Relaxed structures from a DFT study of F on O's site in a stack of monoclinic HfO2(001) between Ti3AlC(001) electrodes

They can include metastable forms and reference structures, such as a clean host or a free molecule. Learned potentials proposed many of the starting structures, and made any amorphous part.

A periodic cell (Al24C16FHf60O119Ti56, net moment 0.5 μB), relaxed in r2SCAN:
276
Lattice="11.465 0 0 0.1213 11.555 0 -0.1703 -0.0264 27.0617" pbc="T T T"
Al 5.276 0.037 0.011
Ti 5.632 3.122 0.001
Ti 2.606 6.076 0.036
Al 8.385 8.844 0.017
Al 11.014 0.038 0.05
Al 8.297 3.093 0.224
Al 5.453 5.795 0.209
Al 2.556 8.815 0.172
Ti 1.084 1.585 1.825
Ti 6.885 10.224 1.837
Ti 3.916 1.581 1.858
Ti 1.123 4.427 1.88
Ti 9.731 7.323 1.93
C 2.472 0.125 1.961
C 8.218 0.112 2.035
Ti 6.762 1.525 2.017
C 11.119 3 2.045
Ti 3.937 4.411 2.027
Ti 6.916 7.37 1.984
C 5.442 8.77 1.994
C 11.181 8.777 2.008
Ti 4.052 10.246 2.012
Ti 9.729 10.2 1.972
Ti 9.68 1.545 2.051
C 5.387 3.002 2.091
Ti 9.748 4.486 2.13
C 2.551 5.885 2.103
C 8.292 5.89 2.069
Ti 1.085 7.284 2.05
Ti 4.018 7.31 2.126
Ti 1.142 10.238 2.068
Ti 6.841 4.455 2.227
Ti 8.136 0.024 4.113
Al 5.351 0.105 4.118
Al 11.083 0.128 4.089
Ti 2.541 0.224 4.07
Al 2.52 2.993 4.128
Ti 11.237 3.038 4.14
Ti 11.092 8.707 4.103
Al 2.59 8.772 4.108
Al 8.31 8.777 4.126
Ti 5.548 8.853 4.105
Ti 5.293 2.905 4.175
Al 8.264 2.977 4.16
Ti 2.478 5.776 4.177
Al 5.418 5.894 4.174
Al 11.154 5.883 4.165
Ti 8.346 5.987 4.204
Ti 1.157 10.226 6.047
Ti 9.675 1.536 6.145
C 2.49 0.111 6.167
C 8.226 0.092 6.199
C 11.113 2.996 6.238
Ti 6.852 4.428 6.187
Ti 4.002 7.336 6.158
C 5.453 8.777 6.188
C 11.176 8.768 6.191
Ti 9.729 10.18 6.202
Ti 4.087 10.277 6.21
Ti 6.74 1.464 6.293
Ti 1.109 1.592 6.277
C 5.405 2.981 6.272
Ti 3.94 4.407 6.276
Ti 9.752 4.491 6.256
C 2.556 5.891 6.285
Ti 1.084 7.283 6.256
Ti 6.913 7.367 6.298
Ti 3.928 1.552 6.386
Ti 1.12 4.427 6.437
C 8.28 5.892 6.366
Ti 9.705 7.358 6.396
Ti 6.919 10.188 6.412
Al 2.589 8.872 8.029
Al 11.053 0.049 8.086
Al 8.288 2.939 8.059
Al 5.41 5.855 8.117
Al 11.11 5.875 8.249
Ti 8.282 0.21 8.319
Al 2.595 3.065 8.293
Ti 5.356 3.183 8.349
Ti 5.393 8.594 8.271
Ti 11.374 8.97 8.257
Ti 2.39 11.538 8.275
Al 5.307 0.065 8.353
Ti 11.106 2.772 8.372
Ti 2.663 6.148 8.429
Ti 8.261 5.533 8.519
Al 8.484 8.901 8.526
O 3.575 3.197 9.912
O 2.471 0.715 10.016
O 10.413 5.927 9.97
O 5.763 8.269 10.148
O 8.027 0.94 10.164
O 0.239 2.393 10.336
F 11.282 8.756 10.316
O 5.275 11.486 10.303
O 7.589 4.825 10.5
O 2.627 6.738 10.462
Hf 6.389 6.413 10.882
Hf 1.911 8.535 10.904
Hf 4.043 1.549 11.026
Hf 10.928 4.146 10.952
Hf 7.766 2.83 11.104
Hf 8.832 10.893 11.066
Hf 0.83 0.656 11.218
Hf 3.194 4.925 11.198
Hf 10.012 7.391 11.34
Hf 5.465 9.782 11.38
O 5.813 2.519 11.491
O 10.391 0.088 11.72
O 1.217 4.701 11.689
O 8.079 7.148 11.743
O 3.52 9.394 11.686
O 9.611 3.1 12.146
O 5.075 5.369 12.086
O 0.52 7.617 12.304
O 7.348 10.04 12.253
O 2.722 0.768 12.435
O 3.528 3.171 12.547
O 1.258 10.155 12.467
O 10.354 5.606 12.57
O 8.092 0.926 12.655
O 5.817 7.864 12.661
O 9.689 8.745 12.916
O 0.466 1.665 13.036
O 7.374 3.861 13.052
O 2.847 6.081 13.118
O 5.097 10.856 13.158
Hf 5.407 3.551 13.441
Hf 9.948 1.236 13.506
Hf 0.844 5.851 13.512
Hf 7.679 8.188 13.536
Hf 3.076 10.478 13.535
Hf 9.067 4.556 13.888
Hf 4.513 6.853 13.918
Hf 11.463 9.184 13.874
Hf 6.898 11.52 13.938
Hf 2.215 2.238 13.967
O 5.801 1.741 14.252
O 1.274 4.025 14.309
O 8.223 6.4 14.32
O 3.573 8.64 14.291
O 10.572 11.007 14.328
O 9.988 2.885 14.838
O 5.447 5.165 14.828
O 0.9 7.488 14.894
O 7.784 9.814 14.887
O 3.096 0.524 14.968
O 8.472 0.803 15.197
O 3.887 3.121 15.167
O 10.811 5.436 15.167
O 6.255 7.748 15.213
O 1.649 10.049 15.163
O 8.057 4.262 15.722
O 10.352 8.829 15.668
O 1.138 1.919 15.768
O 3.554 6.581 15.806
O 5.897 11.223 15.804
Hf 4.776 1.435 16.135
Hf 0.223 3.751 16.122
Hf 7.143 6.065 16.143
Hf 2.57 8.356 16.145
Hf 9.48 10.667 16.125
Hf 8.531 2.447 16.527
Hf 3.969 4.734 16.546
Hf 10.874 7.061 16.54
Hf 1.632 0.114 16.583
Hf 6.31 9.382 16.568
O 6.52 2.173 16.892
O 1.961 4.476 16.898
O 4.3 9.115 16.907
O 11.214 11.324 16.95
O 8.873 6.716 16.975
O 10.414 2.715 17.467
O 5.864 5.035 17.508
O 1.302 7.329 17.517
O 8.213 9.65 17.524
O 3.535 0.402 17.551
O 8.819 0.565 17.779
O 4.248 2.861 17.771
O 11.166 5.188 17.795
O 6.61 7.497 17.814
O 2.046 9.792 17.828
O 1.261 1.116 18.405
O 8.158 3.502 18.351
O 3.612 5.7 18.436
O 10.508 8.127 18.355
O 5.943 10.347 18.427
Hf 10.709 0.837 18.744
Hf 6.153 3.161 18.731
Hf 1.6 5.454 18.761
Hf 8.501 7.789 18.786
Hf 3.941 10.081 18.789
Hf 3.006 1.822 19.185
Hf 9.879 4.188 19.157
Hf 5.345 6.474 19.194
Hf 0.767 8.764 19.198
Hf 7.688 11.091 19.179
O 6.631 1.348 19.529
O 2.001 3.589 19.502
O 4.348 8.24 19.543
O 11.357 10.597 19.616
O 9.059 6.04 19.678
O 10.764 2.507 20.037
O 1.667 7.088 20.126
O 3.898 0.142 20.152
O 6.274 4.781 20.161
O 8.58 9.413 20.16
O 4.687 2.744 20.346
O 9.254 0.412 20.368
O 0.138 5.032 20.444
O 7.02 7.358 20.42
O 2.462 9.649 20.535
O 8.79 3.856 20.949
O 11.144 8.42 21.007
O 6.646 10.81 21.011
O 1.964 1.489 21.073
O 4.362 6.181 21.06
Hf 5.533 1.016 21.338
Hf 1.001 3.312 21.34
Hf 7.923 5.664 21.442
Hf 3.401 7.952 21.437
Hf 10.294 10.294 21.404
Hf 9.239 2.053 21.72
Hf 4.854 4.331 21.796
Hf 0.233 6.646 21.818
Hf 7.104 9.002 21.833
Hf 2.47 11.233 21.922
O 2.801 3.958 22.111
O 7.281 1.643 22.224
O 5.092 8.739 22.21
O 0.515 10.902 22.379
O 11.136 2.28 22.506
O 9.732 5.97 22.503
O 2.103 6.863 22.666
O 4.244 0.038 22.784
O 6.682 4.644 22.831
O 9.068 9.23 22.764
O 9.561 0.234 22.942
O 5.031 2.461 22.892
O 7.429 7.202 22.975
O 0.535 4.731 23.133
O 2.845 9.343 23.289
O 8.86 3.149 23.573
O 11.326 7.77 23.605
O 4.433 5.315 23.668
O 6.78 10.082 23.675
O 1.94 0.721 23.863
Hf 2.48 4.882 23.925
Hf -0.067 0.856 23.972
Hf 6.976 2.545 24.086
Hf 9.318 7.388 24.052
Hf 4.8 9.788 24.116
Hf 3.775 1.59 24.324
Hf 10.296 4.314 24.292
Hf 6.141 6.174 24.429
Hf 8.646 10.678 24.376
Hf 1.615 8.15 24.5
O 5.339 7.981 24.872
O 7.621 0.82 24.962
O 2.654 3.211 25.02
O 8.191 5.956 25.003
O 11.13 2.609 25.051
O 2.255 6.404 25.173
O 5.355 2.377 25.307
O 10.563 11.246 25.313
O 9.04 8.863 25.415
O 4.297 11.457 25.414
Al 2.417 3.036 26.947
Ti 5.18 8.496 26.907
Ti 2.535 11.436 26.927
Ti 7.92 0.371 26.991
Ti 10.879 3.028 26.959
Ti 8.006 5.679 26.973
Al 10.902 5.823 26.957
Ti 11.042 8.723 26.972

A periodic cell (Al24C16FHf60O119Ti56, net moment 0.4 μB), relaxed in r2SCAN:
276
Lattice="11.465 0 0 0.1213 11.555 0 -0.1703 -0.0264 27.0617" pbc="T T T"
Al 5.27 0.04 0.006
Al 11.008 0.037 0.049
Ti 5.628 3.124 -0.002
Ti 2.595 6.08 0.04
Al 8.388 8.843 0.015
Al 8.295 3.102 0.222
Al 5.444 5.797 0.208
Al 2.545 8.814 0.175
Ti 1.088 1.597 1.827
Ti 6.872 10.235 1.827
Ti 3.921 1.574 1.857
Ti 1.106 4.44 1.892
Ti 9.738 7.313 1.943
C 2.467 0.128 1.96
C 8.212 0.115 2.018
Ti 6.77 1.543 2.015
Ti 9.684 1.54 2.047
Ti 3.922 4.405 2.024
Ti 6.921 7.38 1.978
C 5.437 8.771 1.981
C 11.175 8.777 2.031
Ti 4.036 10.238 2.009
Ti 9.716 10.194 1.976
C 5.381 3.006 2.09
C 11.114 3.002 2.058
Ti 9.734 4.48 2.137
C 2.544 5.887 2.107
C 8.288 5.893 2.085
Ti 1.091 7.299 2.075
Ti 4.022 7.301 2.127
Ti 1.124 10.253 2.067
Ti 6.827 4.469 2.228
Ti 8.135 0.037 4.092
Al 5.34 0.116 4.103
Al 11.08 0.136 4.092
Ti 2.528 0.234 4.067
Al 2.51 2.996 4.133
Ti 11.087 8.717 4.135
Al 2.584 8.78 4.108
Al 8.303 8.771 4.12
Ti 5.541 8.851 4.088
Ti 5.283 2.924 4.177
Al 8.262 2.986 4.169
Ti 11.233 3.049 4.161
Ti 2.476 5.766 4.183
Al 5.416 5.894 4.178
Al 11.144 5.882 4.186
Ti 8.34 5.977 4.226
Ti 1.134 10.241 6.051
C 2.479 0.116 6.163
C 8.218 0.104 6.168
Ti 9.692 1.521 6.15
Ti 6.836 4.444 6.208
Ti 1.108 7.323 6.213
Ti 4.016 7.319 6.152
C 5.445 8.778 6.166
Ti 9.703 10.168 6.167
Ti 4.059 10.265 6.181
Ti 6.754 1.497 6.274
Ti 1.124 1.62 6.297
C 5.394 2.989 6.28
C 11.108 3.008 6.268
Ti 3.908 4.396 6.291
Ti 9.726 4.472 6.305
C 2.546 5.899 6.292
Ti 6.926 7.385 6.304
C 11.168 8.781 6.275
Ti 6.862 10.241 6.331
Ti 3.943 1.536 6.383
C 8.274 5.893 6.42
Ti 9.746 7.309 6.405
Ti 1.065 4.487 6.51
Al 2.582 8.871 7.997
Al 11.04 0.01 8.071
Al 8.278 2.897 8.082
Al 5.415 5.864 8.126
Ti 5.383 8.631 8.248
Al 5.309 0.069 8.338
Ti 8.265 0.151 8.273
Al 2.582 3.055 8.293
Al 8.39 8.941 8.326
Ti 2.389 11.536 8.269
Ti 11.127 2.719 8.396
Ti 5.334 3.195 8.363
Al 11.143 6.068 8.413
Ti 2.63 6.181 8.429
Ti 11.385 8.912 8.394
Ti 8.319 5.46 8.601
O 3.571 3.183 9.905
O 2.473 0.668 10.024
O 10.108 5.71 9.964
O 8.051 1.055 10.058
O 5.705 8.276 10.113
O 0.282 2.358 10.34
O 5.315 11.474 10.297
O 2.769 6.724 10.455
O 7.552 4.83 10.589
Hf 6.405 6.453 10.888
Hf 1.9 8.453 10.858
Hf 4.049 1.527 11.01
Hf 10.947 4.088 10.963
F 10.069 9.39 10.956
Hf 7.754 2.86 11.132
Hf 8.794 11.026 11.075
Hf 3.234 4.908 11.207
Hf 0.85 0.587 11.26
Hf 10.142 7.341 11.268
Hf 5.465 9.764 11.392
O 5.803 2.523 11.476
O 1.239 4.725 11.646
O 8.123 7.334 11.556
O 3.5 9.481 11.63
O 10.35 0.288 11.677
O 5.108 5.364 12.114
O 9.624 3.099 12.174
O 0.57 7.639 12.219
O 7.409 10.034 12.256
O 2.755 0.767 12.442
O 3.533 3.167 12.545
O 1.227 10.193 12.478
O 8.057 0.945 12.617
O 10.413 5.576 12.557
O 5.832 7.848 12.619
O 0.489 1.625 13.079
O 7.39 3.785 13.104
O 2.867 6.054 13.113
O 9.762 8.333 13.217
O 5.122 10.81 13.179
Hf 5.413 3.536 13.45
Hf 9.948 1.251 13.502
Hf 0.862 5.837 13.5
Hf 7.74 8.159 13.506
Hf 3.077 10.462 13.516
Hf 9.096 4.546 13.884
Hf 4.541 6.838 13.903
Hf 11.462 9.165 13.883
Hf 6.908 11.499 13.944
Hf 2.238 2.23 13.973
O 5.782 1.706 14.238
O 8.112 6.305 14.227
O 10.49 10.953 14.247
O 1.272 4.02 14.291
O 3.566 8.613 14.251
O 5.452 5.143 14.84
O 10.017 2.876 14.853
O 0.917 7.467 14.87
O 7.808 9.783 14.883
O 3.11 0.511 14.967
O 8.47 0.811 15.173
O 3.898 3.112 15.165
O 10.807 5.435 15.158
O 6.258 7.735 15.192
O 1.666 10.043 15.157
O 8.103 4.264 15.743
O 1.183 1.936 15.79
O 3.573 6.575 15.798
O 10.479 8.894 15.781
O 5.929 11.214 15.814
Hf 4.786 1.419 16.13
Hf 0.227 3.748 16.119
Hf 7.137 6.044 16.12
Hf 2.58 8.345 16.126
Hf 9.484 10.662 16.119
Hf 8.542 2.439 16.526
Hf 3.976 4.727 16.542
Hf 10.889 7.058 16.534
Hf 1.647 0.106 16.575
Hf 6.323 9.356 16.555
O 6.526 2.181 16.875
O 1.966 4.487 16.885
O 8.871 6.763 16.908
O 4.305 9.117 16.885
O 11.215 11.389 16.897
O 10.427 2.713 17.474
O 5.875 5.025 17.506
O 1.32 7.322 17.509
O 8.226 9.642 17.519
O 3.55 0.392 17.551
O 8.821 0.556 17.767
O 4.252 2.852 17.766
O 11.168 5.183 17.788
O 6.61 7.485 17.801
O 2.049 9.787 17.817
O 1.273 1.089 18.415
O 8.166 3.474 18.361
O 3.621 5.686 18.436
O 10.52 8.066 18.386
O 5.952 10.321 18.425
Hf 10.718 0.836 18.73
Hf 6.159 3.153 18.723
Hf 1.606 5.45 18.752
Hf 8.507 7.781 18.768
Hf 3.948 10.073 18.776
Hf 3.013 1.814 19.18
Hf 9.888 4.175 19.152
Hf 5.353 6.467 19.187
Hf 0.777 8.752 19.188
Hf 7.692 11.08 19.169
O 6.624 1.332 19.513
O 2 3.581 19.491
O 4.346 8.229 19.529
O 9.035 6.015 19.644
O 11.339 10.576 19.58
O 10.775 2.493 20.04
O 3.902 0.131 20.15
O 1.676 7.078 20.124
O 6.279 4.771 20.158
O 8.586 9.4 20.15
O 4.693 2.738 20.342
O 9.256 0.408 20.359
O 0.139 5.029 20.439
O 7.024 7.353 20.41
O 2.464 9.644 20.526
O 8.804 3.852 20.952
O 11.165 8.422 21.014
O 6.658 10.806 21.008
O 1.976 1.489 21.076
O 4.373 6.178 21.058
Hf 5.539 1.009 21.33
Hf 1.009 3.309 21.332
Hf 7.925 5.656 21.431
Hf 3.406 7.946 21.427
Hf 10.296 10.286 21.389
Hf 9.246 2.046 21.713
Hf 4.861 4.325 21.789
Hf 0.239 6.643 21.816
Hf 7.111 8.994 21.824
Hf 2.479 11.227 21.911
O 2.806 3.958 22.105
O 7.286 1.645 22.214
O 5.095 8.741 22.199
O 0.517 10.912 22.354
O 11.137 2.293 22.515
O 9.735 5.977 22.486
O 2.111 6.863 22.666
O 4.251 0.035 22.779
O 6.688 4.639 22.828
O 9.073 9.226 22.757
O 9.566 0.23 22.935
O 5.035 2.456 22.887
O 7.429 7.196 22.966
O 0.546 4.732 23.125
O 2.847 9.344 23.284
O 8.864 3.143 23.574
O 11.33 7.76 23.614
O 4.439 5.31 23.664
O 6.786 10.076 23.67
O 1.944 0.711 23.861
Hf 2.49 4.879 23.921
Hf -0.061 0.846 23.961
Hf 9.316 7.376 24.05
Hf 6.977 2.542 24.078
Hf 4.805 9.791 24.104
Hf 3.777 1.588 24.317
Hf 10.324 4.281 24.279
Hf 6.138 6.18 24.425
Hf 8.652 10.671 24.369
Hf 1.621 8.145 24.494
O 5.331 7.982 24.865
O 7.622 0.815 24.952
O 2.654 3.207 25.017
O 8.168 5.983 25.021
O 11.143 2.591 25.061
O 2.251 6.396 25.174
O 5.356 2.379 25.303
O 10.573 11.241 25.308
O 9.042 8.858 25.41
O 4.298 11.457 25.409
Al 2.413 3.038 26.948
Ti 5.172 8.495 26.901
Ti 2.529 11.437 26.929
Ti 7.915 0.38 26.982
Ti 10.878 3.026 26.966
Ti 7.997 5.692 26.984
Al 10.893 5.816 26.957
Ti 11.044 8.72 26.989

A periodic cell (Al24C16FHf60O119Ti56, net moment 0.6 μB), relaxed in r2SCAN:
276
Lattice="11.465 0 0 0.1213 11.555 0 -0.1703 -0.0264 27.0617" pbc="T T T"
Al 5.281 0.035 0.011
Al 11.017 0.036 0.049
Ti 5.635 3.121 0
Ti 2.61 6.076 0.035
Al 8.39 8.842 0.017
Al 8.3 3.092 0.225
Al 5.457 5.795 0.209
Al 2.561 8.813 0.173
Ti 1.088 1.584 1.824
Ti 6.89 10.222 1.838
Ti 3.92 1.581 1.856
Ti 1.128 4.426 1.879
Ti 9.735 7.323 1.93
C 2.476 0.124 1.961
C 8.222 0.111 2.035
Ti 6.765 1.524 2.016
C 11.123 3 2.044
Ti 3.941 4.41 2.027
Ti 1.089 7.283 2.049
Ti 6.92 7.37 1.983
C 5.447 8.769 1.994
C 11.185 8.776 2.009
Ti 4.057 10.246 2.011
Ti 9.733 10.2 1.972
Ti 9.684 1.545 2.051
C 5.39 3.001 2.091
Ti 9.752 4.486 2.13
C 2.555 5.885 2.102
C 8.296 5.89 2.069
Ti 4.022 7.309 2.127
Ti 1.147 10.237 2.068
Ti 6.845 4.454 2.227
Ti 8.141 0.023 4.114
Al 5.356 0.105 4.117
Al 11.087 0.128 4.089
Ti 2.546 0.223 4.069
Al 2.525 2.993 4.127
Ti 11.242 3.038 4.138
Ti 11.096 8.707 4.103
Al 2.595 8.772 4.108
Al 8.314 8.777 4.126
Ti 5.552 8.853 4.105
Ti 5.298 2.905 4.176
Al 8.268 2.976 4.16
Ti 2.483 5.775 4.176
Al 5.423 5.894 4.175
Al 11.159 5.883 4.165
Ti 8.352 5.987 4.205
Ti 1.162 10.225 6.046
Ti 9.679 1.537 6.144
C 2.495 0.111 6.165
C 8.23 0.093 6.199
C 11.119 2.996 6.237
Ti 6.86 4.426 6.189
Ti 4.005 7.337 6.158
C 5.458 8.777 6.189
C 11.181 8.769 6.191
Ti 9.734 10.181 6.202
Ti 4.093 10.277 6.21
Ti 6.745 1.464 6.294
Ti 1.112 1.59 6.275
C 5.41 2.982 6.274
Ti 3.946 4.409 6.278
Ti 9.759 4.492 6.256
C 2.56 5.891 6.285
Ti 1.088 7.282 6.256
Ti 6.918 7.366 6.3
Ti 3.933 1.553 6.385
Ti 1.126 4.425 6.435
C 8.286 5.892 6.367
Ti 9.709 7.36 6.398
Ti 6.924 10.188 6.415
Al 2.595 8.872 8.03
Al 11.056 0.048 8.085
Al 8.296 2.941 8.06
Al 5.417 5.857 8.114
Al 11.118 5.875 8.249
Ti 8.286 0.212 8.32
Al 2.598 3.062 8.291
Ti 5.399 8.594 8.272
Ti 11.38 8.969 8.257
Ti 2.393 11.539 8.273
Al 5.31 0.064 8.354
Ti 11.11 2.771 8.371
Ti 5.355 3.186 8.353
Ti 2.67 6.148 8.429
Ti 8.275 5.539 8.521
Al 8.49 8.904 8.528
O 3.581 3.194 9.911
O 2.467 0.716 10.015
O 10.393 5.923 9.962
O 5.767 8.265 10.147
O 8.022 0.93 10.166
O 0.235 2.392 10.337
F 11.281 8.761 10.317
O 5.272 11.48 10.302
O 7.579 4.812 10.5
O 2.63 6.736 10.461
Hf 10.918 4.145 10.949
Hf 6.385 6.404 10.882
Hf 1.907 8.529 10.904
Hf 4.041 1.544 11.027
Hf 7.762 2.818 11.109
Hf 8.83 10.881 11.067
Hf 0.824 0.654 11.216
Hf 3.187 4.92 11.198
Hf 10.006 7.394 11.333
Hf 5.46 9.776 11.381
O 5.81 2.51 11.496
O 10.387 0.084 11.718
O 1.208 4.7 11.684
O 8.074 7.142 11.74
O 3.516 9.389 11.685
O 9.607 3.095 12.146
O 5.069 5.363 12.085
O 0.513 7.612 12.3
O 7.342 10.035 12.254
O 2.716 0.763 12.434
O 3.523 3.166 12.546
O 1.254 10.149 12.467
O 10.347 5.602 12.566
O 8.087 0.923 12.655
O 5.812 7.858 12.66
O 9.684 8.741 12.915
O 0.461 1.66 13.035
O 7.37 3.854 13.054
O 2.841 6.076 13.116
O 5.092 10.853 13.157
Hf 5.402 3.546 13.441
Hf 9.944 1.231 13.506
Hf 0.837 5.847 13.51
Hf 7.674 8.183 13.535
Hf 3.071 10.474 13.535
Hf 9.062 4.551 13.887
Hf 4.507 6.848 13.917
Hf 11.459 9.179 13.873
Hf 6.893 11.515 13.937
Hf 2.21 2.233 13.966
O 5.796 1.736 14.253
O 1.268 4.02 14.306
O 8.218 6.395 14.318
O 3.568 8.636 14.291
O 10.567 11.002 14.326
O 9.983 2.881 14.838
O 5.442 5.161 14.827
O 0.895 7.484 14.891
O 7.779 9.809 14.886
O 3.091 0.52 14.968
O 8.467 0.798 15.197
O 3.882 3.117 15.166
O 10.806 5.432 15.165
O 6.25 7.743 15.212
O 1.644 10.044 15.162
O 8.053 4.258 15.722
O 10.347 8.825 15.667
O 1.133 1.915 15.768
O 3.549 6.576 15.805
O 5.892 11.219 15.804
Hf 4.771 1.43 16.134
Hf 0.218 3.747 16.121
Hf 7.138 6.061 16.142
Hf 2.566 8.352 16.144
Hf 9.476 10.663 16.125
Hf 8.527 2.443 16.526
Hf 3.964 4.729 16.546
Hf 10.869 7.057 16.539
Hf 1.627 0.11 16.583
Hf 6.306 9.377 16.567
O 6.515 2.169 16.892
O 1.956 4.472 16.897
O 4.295 9.111 16.907
O 11.209 11.32 16.949
O 8.868 6.713 16.973
O 10.409 2.711 17.466
O 5.86 5.031 17.508
O 1.297 7.325 17.515
O 8.208 9.646 17.523
O 3.53 0.398 17.551
O 8.815 0.561 17.779
O 4.243 2.857 17.77
O 11.161 5.184 17.794
O 6.605 7.493 17.814
O 2.042 9.789 17.827
O 1.256 1.113 18.404
O 8.153 3.498 18.351
O 3.608 5.696 18.435
O 10.503 8.124 18.354
O 5.939 10.344 18.426
Hf 10.705 0.833 18.743
Hf 6.149 3.157 18.731
Hf 1.595 5.45 18.76
Hf 8.497 7.786 18.785
Hf 3.937 10.077 18.789
Hf 3.001 1.818 19.184
Hf 9.874 4.184 19.156
Hf 5.34 6.47 19.193
Hf 0.762 8.76 19.197
Hf 7.683 11.087 19.178
O 6.627 1.344 19.529
O 1.997 3.586 19.502
O 4.344 8.237 19.542
O 11.354 10.594 19.615
O 9.054 6.036 19.677
O 10.76 2.503 20.036
O 1.663 7.084 20.125
O 3.894 0.139 20.151
O 6.27 4.778 20.161
O 8.576 9.41 20.159
O 4.683 2.741 20.346
O 9.25 0.409 20.368
O 0.134 5.029 20.443
O 7.016 7.354 20.42
O 2.458 9.647 20.535
O 8.786 3.853 20.949
O 11.14 8.418 21.006
O 6.641 10.807 21.01
O 1.961 1.486 21.073
O 4.357 6.177 21.059
Hf 5.529 1.013 21.337
Hf 0.998 3.309 21.339
Hf 7.919 5.661 21.441
Hf 3.397 7.949 21.436
Hf 10.291 10.292 21.404
Hf 9.237 2.05 21.719
Hf 4.851 4.328 21.796
Hf 0.228 6.644 21.817
Hf 7.101 8.999 21.832
Hf 2.466 11.231 21.922
O 2.797 3.955 22.112
O 7.278 1.639 22.224
O 5.088 8.735 22.21
O 0.511 10.9 22.379
O 11.133 2.276 22.504
O 9.729 5.968 22.501
O 2.099 6.86 22.665
O 4.24 0.036 22.784
O 6.679 4.641 22.831
O 9.064 9.228 22.762
O 9.558 0.232 22.942
O 5.028 2.458 22.891
O 7.425 7.199 22.976
O 0.531 4.729 23.132
O 2.842 9.34 23.29
O 8.857 3.146 23.571
O 11.322 7.769 23.604
O 4.43 5.314 23.668
O 6.776 10.081 23.674
O 1.937 0.719 23.865
Hf 2.477 4.88 23.924
Hf -0.069 0.855 23.973
Hf 6.974 2.541 24.084
Hf 9.314 7.385 24.052
Hf 4.797 9.786 24.115
Hf 3.773 1.588 24.324
Hf 10.293 4.313 24.29
Hf 6.138 6.173 24.428
Hf 8.643 10.675 24.374
Hf 1.611 8.146 24.498
O 5.339 7.979 24.873
O 7.619 0.818 24.963
O 11.127 2.61 25.049
O 2.653 3.21 25.02
O 8.189 5.952 25.002
O 2.255 6.402 25.173
O 5.354 2.377 25.307
O 10.56 11.245 25.314
O 9.036 8.861 25.412
O 4.298 11.456 25.415
Al 2.419 3.036 26.947
Ti 5.183 8.495 26.908
Ti 2.539 11.433 26.926
Ti 7.925 0.37 26.991
Ti 10.881 3.028 26.959
Ti 8.009 5.678 26.973
Al 10.905 5.822 26.955
Ti 11.049 8.722 26.974
